Relaxed structures: F-43m AlSb(110) on Pnma BaCeO3(001)

2 cells of AlSb(110) on 1 of BaCeO3(001), with [001] along [100]; the film is strained by +0.7% and +0.5% in the plane and −0.4% along its normal. The learned potential PET-MAD placed the film on the substrate, for up to three pairs of terminations. DFT then relaxed up to 6 Å on each side of the interface, with the rest of the substrate held and the rest of the film rigid, and the same atoms of each slab alone.

The interface (22 Al, 12 Ba, 12 Ce, 36 O and 22 Sb atoms), relaxed in r2SCAN+rVV10:
104
Lattice="6.2092 0 0 0 8.7649 0 0 0 56" pbc="T T F"
O 4.169 4.437 7.459
O 4.169 8.705 7.456
O 0.321 2.191 7.855
Ba 2.969 2.19 8.187
Ce 6.001 0.055 8.324
Ce 6.003 4.326 8.323
Ba 2.92 6.574 8.286
O 0.187 6.574 8.47
O 1.745 0.226 9.677
O 1.742 4.152 9.679
O 4.987 0.353 10.207
O 4.986 4.032 10.207
O 3.32 6.574 10.904
Ba 0.192 2.193 11.431
Ce 3.11 4.386 11.41
Ba 6.097 6.573 11.422
Ce 3.11 8.762 11.411
O 2.97 2.192 11.904
O 1.368 4.756 12.812
O 1.368 8.392 12.812
O 4.472 4.756 13.174
O 4.472 8.392 13.174
O 6.108 2.191 14.055
Ba 2.965 6.574 14.51
Ce 0 0 14.551
Ba 3.244 2.191 14.592
Ce 0 4.383 14.551
O 0.101 6.574 15.047
O 1.737 0.373 15.928
O 1.737 4.009 15.928
O 4.842 0.373 16.291
O 4.842 4.009 16.291
O 3.206 6.574 17.172
Ba 0.14 2.191 17.626
Ce 3.105 0 17.667
Ce 3.105 4.383 17.667
Ba 6.07 6.574 17.708
O 3.003 2.191 18.163
O 1.368 4.756 19.044
O 1.368 8.392 19.044
O 4.472 4.756 19.407
O 4.472 8.392 19.407
O 6.12 2.193 20.463
Ce 0.004 4.411 20.759
Ba 3.003 6.575 20.82
Ce 0.004 8.738 20.758
Ba 3.203 2.193 20.919
O 0.064 6.575 21.087
O 1.784 0.13 22.136
O 1.784 4.254 22.136
O 4.868 0.119 22.638
O 4.868 4.267 22.638
O 2.941 6.575 23.512
Ba 0.256 2.193 23.613
O 2.94 2.192 23.655
Ba 0.222 6.577 23.683
Ce 3.133 0.009 23.994
Ce 3.133 4.379 23.994
O 1.159 4.401 25.086
O 1.159 8.752 25.085
Al 0.253 0.001 26.595
Sb 4.826 2.195 26.585
Al 0.254 4.389 26.596
Sb 4.791 6.577 26.597
Sb 1.817 0.006 28.773
Al 3.362 2.195 28.79
Sb 1.817 4.385 28.773
Al 3.351 6.578 28.811
Al 0.259 0.007 30.942
Al 0.259 4.383 30.942
Sb 4.924 2.195 30.958
Sb 4.931 6.578 30.962
Sb 1.817 0.005 33.118
Al 3.359 2.197 33.118
Sb 1.817 4.387 33.118
Al 3.359 6.579 33.118
Al 0.254 0.005 35.29
Sb 4.921 2.196 35.29
Al 0.254 4.388 35.29
Sb 4.921 6.579 35.29
Sb 1.817 0.005 37.462
Al 3.359 2.197 37.462
Sb 1.817 4.387 37.462
Al 3.359 6.579 37.462
Al 0.254 0.005 39.634
Sb 4.921 2.196 39.634
Al 0.254 4.388 39.634
Sb 4.921 6.579 39.634
Sb 1.817 0.005 41.806
Al 3.359 2.197 41.806
Sb 1.817 4.387 41.806
Al 3.359 6.579 41.806
Al 0.24 0.015 43.96
Sb 4.897 2.207 43.996
Al 0.24 4.398 43.96
Sb 4.897 6.589 43.996
Sb 1.845 0.022 46.113
Sb 1.845 4.404 46.113
Al 3.392 2.214 46.238
Al 3.392 6.596 46.238
Al 5.994 0.023 47.757
Al 5.994 4.405 47.757
Sb 4.742 2.213 48.547
Sb 4.742 6.596 48.547

The strained slab of F-43m AlSb(110) alone (22 Al and 22 Sb atoms), relaxed in r2SCAN+rVV10:
44
Lattice="6.2092 0 0 0 8.7649 0 0 0 35.84" pbc="T T F"
Sb 4.743 2.194 6.818
Sb 4.743 6.577 6.818
Al 6.006 0.003 7.61
Al 6.005 4.385 7.61
Al 3.405 2.195 9.145
Al 3.406 6.577 9.145
Sb 1.854 0.003 9.259
Sb 1.853 4.386 9.258
Al 0.256 0.003 11.422
Sb 4.91 2.194 11.383
Al 0.256 4.385 11.422
Sb 4.91 6.577 11.383
Sb 1.827 0.001 13.574
Al 3.369 2.193 13.573
Sb 1.827 4.383 13.574
Al 3.369 6.575 13.573
Al 0.264 0.002 15.745
Sb 4.931 2.192 15.746
Al 0.264 4.384 15.745
Sb 4.931 6.575 15.746
Sb 1.827 0.001 17.918
Al 3.369 2.193 17.917
Sb 1.827 4.383 17.918
Al 3.369 6.575 17.917
Al 0.264 0.002 20.09
Sb 4.931 2.192 20.09
Al 0.264 4.384 20.09
Sb 4.931 6.575 20.09
Sb 1.827 0.001 22.262
Al 3.369 2.193 22.262
Sb 1.827 4.383 22.262
Al 3.369 6.575 22.262
Al 0.25 0.011 24.416
Al 0.25 4.394 24.416
Sb 4.907 2.203 24.451
Sb 4.907 6.585 24.451
Sb 1.855 0.018 26.568
Sb 1.855 4.4 26.568
Al 3.401 2.21 26.694
Al 3.401 6.592 26.694
Al 6.004 0.019 28.213
Al 6.004 4.402 28.213
Sb 4.752 2.209 29.003
Sb 4.752 6.592 29.003

The interface (22 Al, 12 Ba, 12 Ce, 36 O and 22 Sb atoms), relaxed in r2SCAN+rVV10:
104
Lattice="6.2092 0 0 0 8.7649 0 0 0 56" pbc="T T F"
O 2.114 4.449 7.409
O 2.113 8.697 7.406
O 5.881 2.192 7.836
Ce 0.283 0.072 8.277
Ba 3.258 2.191 8.333
Ce 0.283 4.31 8.279
Ba 3.34 6.573 8.273
O 6.104 6.575 8.502
O 4.644 0.202 9.854
O 4.643 4.18 9.855
O 1.418 0.55 10.027
O 1.416 3.826 10.025
O 2.903 6.573 10.872
Ce 3.075 0.004 11.432
Ba 6.104 2.191 11.411
Ce 3.073 4.38 11.431
Ba 6.164 6.576 11.386
O 3.244 2.191 11.935
O 1.368 4.756 12.825
O 1.368 8.392 12.825
O 4.472 4.756 13.188
O 4.472 8.392 13.188
O 6.108 2.191 14.068
Ba 2.965 6.574 14.523
Ce 0 0 14.564
Ba 3.244 2.191 14.605
Ce 0 4.383 14.564
O 0.101 6.574 15.06
O 1.737 0.373 15.941
O 1.737 4.009 15.941
O 4.842 0.373 16.304
O 4.842 4.009 16.304
O 3.206 6.574 17.185
Ba 0.14 2.191 17.639
Ce 3.105 0 17.68
Ce 3.105 4.383 17.68
Ba 6.07 6.574 17.722
O 3.003 2.191 18.176
O 1.368 4.756 19.057
O 1.368 8.392 19.057
O 4.472 4.756 19.42
O 4.472 8.392 19.42
O 6.193 2.19 20.476
Ce 6.176 4.41 20.774
Ce 6.176 8.736 20.774
Ba 3.036 6.573 20.88
Ba 3.112 2.19 20.973
O 0.114 6.573 21.122
O 4.544 0.1 22.298
O 4.544 4.28 22.298
O 1.483 0.166 22.525
O 1.482 4.214 22.525
Ba 6.015 2.189 23.649
O 3.257 6.572 23.559
O 3.331 2.189 23.708
Ba 5.994 6.571 23.709
Ce 3.116 0.01 24.045
Ce 3.116 4.369 24.045
O 5.093 4.402 25.139
O 5.093 8.737 25.139
Sb 1.419 2.184 26.635
Sb 1.453 6.566 26.638
Al 5.993 4.383 26.65
Al 5.993 8.753 26.651
Al 2.888 2.183 28.842
Sb 4.43 4.375 28.826
Sb 4.43 8.757 28.827
Al 2.893 6.566 28.857
Sb 1.322 2.182 31.008
Al 5.988 4.371 30.996
Sb 1.316 6.565 31.012
Al 5.989 8.758 30.996
Al 2.886 2.18 33.17
Sb 4.428 4.371 33.17
Al 2.886 6.563 33.17
Sb 4.428 8.754 33.17
Sb 1.324 2.18 35.342
Al 5.99 4.372 35.342
Sb 1.324 6.562 35.342
Al 5.99 8.754 35.342
Al 2.886 2.18 37.514
Sb 4.428 4.371 37.514
Al 2.886 6.563 37.514
Sb 4.428 8.754 37.514
Sb 1.324 2.18 39.686
Al 5.99 4.372 39.686
Sb 1.324 6.562 39.686
Al 5.99 8.754 39.686
Al 2.886 2.18 41.858
Sb 4.428 4.371 41.858
Al 2.886 6.563 41.858
Sb 4.428 8.754 41.858
Sb 1.348 2.19 44.047
Al 6.005 4.381 44.012
Sb 1.348 6.573 44.047
Al 6.005 8.764 44.012
Sb 4.4 0.005 46.164
Sb 4.4 4.388 46.164
Al 2.853 2.197 46.29
Al 2.853 6.58 46.29
Al 0.25 0.007 47.809
Al 0.25 4.389 47.809
Sb 1.502 2.197 48.599
Sb 1.502 6.58 48.599

The interface (22 Al, 12 Ba, 12 Ce, 36 O and 22 Sb atoms), relaxed in r2SCAN+rVV10:
104
Lattice="6.2092 0 0 0 8.7649 0 0 0 56" pbc="T T F"
O 2.03 4.409 7.365
O 4.265 8.608 7.477
O 5.993 2.202 8.018
Ba 3.218 2.223 8.299
Ce 0.231 4.331 8.32
Ce 6.077 0.022 8.378
Ba 3.081 6.569 8.407
O 0.172 6.567 8.697
O 1.827 0.322 9.624
O 4.578 4.16 9.825
O 1.424 3.908 10.059
O 5.026 0.201 10.285
O 3.132 6.577 11.02
Ce 3.095 0.003 11.466
Ba 0.049 2.192 11.464
Ce 3.088 4.376 11.479
Ba 6.092 6.571 11.48
O 3.117 2.177 11.964
O 1.368 4.756 12.864
O 1.368 8.392 12.864
O 4.472 4.756 13.227
O 4.472 8.392 13.227
O 6.108 2.191 14.108
Ce 0 0 14.604
Ba 3.244 2.191 14.645
Ce 0 4.383 14.604
Ba 2.965 6.574 14.563
O 0.101 6.574 15.1
O 1.737 0.373 15.981
O 1.737 4.009 15.981
O 4.842 0.373 16.343
O 4.842 4.009 16.343
O 3.206 6.574 17.224
Ce 3.105 0 17.72
Ba 0.14 2.191 17.679
Ce 3.105 4.383 17.72
Ba 6.07 6.574 17.761
O 3.003 2.191 18.216
O 1.368 4.756 19.097
O 1.368 8.392 19.097
O 4.472 4.756 19.46
O 4.472 8.392 19.46
O 6.198 2.19 20.51
Ce 6.174 4.409 20.816
Ce 6.174 8.736 20.816
Ba 3.036 6.573 20.922
Ba 3.106 2.189 21.017
O 0.11 6.572 21.161
O 4.542 0.103 22.337
O 4.542 4.277 22.337
O 1.48 0.166 22.564
O 1.479 4.213 22.564
O 3.256 6.572 23.598
O 3.327 2.189 23.748
Ba 6.01 2.189 23.692
Ba 5.991 6.571 23.75
Ce 3.112 0.01 24.088
Ce 3.112 4.369 24.087
O 5.09 4.402 25.179
O 5.09 8.737 25.179
Sb 1.415 2.185 26.675
Al 5.989 4.384 26.691
Sb 1.449 6.567 26.677
Al 5.989 8.753 26.691
Al 2.883 2.186 28.883
Sb 4.426 4.377 28.866
Al 2.888 6.568 28.898
Sb 4.426 8.759 28.866
Sb 1.316 2.185 31.047
Al 5.984 4.373 31.036
Al 5.984 8.761 31.036
Sb 1.311 6.567 31.051
Al 2.88 2.182 33.208
Sb 4.422 4.373 33.209
Al 2.88 6.564 33.208
Sb 4.422 8.755 33.209
Sb 1.318 2.181 35.381
Al 5.985 4.373 35.381
Sb 1.318 6.564 35.381
Al 5.985 8.756 35.381
Al 2.88 2.182 37.553
Sb 4.422 4.373 37.553
Al 2.88 6.564 37.553
Sb 4.422 8.755 37.553
Sb 1.318 2.181 39.725
Al 5.985 4.373 39.725
Sb 1.318 6.564 39.725
Al 5.985 8.756 39.725
Al 2.88 2.182 41.897
Sb 4.422 4.373 41.897
Al 2.88 6.564 41.897
Sb 4.422 8.755 41.897
Al 5.999 0 44.051
Sb 1.342 2.192 44.086
Al 5.999 4.383 44.051
Sb 1.342 6.574 44.086
Sb 4.395 0.007 46.203
Sb 4.395 4.389 46.203
Al 2.848 2.199 46.329
Al 2.848 6.581 46.329
Al 0.245 0.008 47.848
Al 0.245 4.391 47.848
Sb 1.497 2.199 48.638
Sb 1.497 6.581 48.638
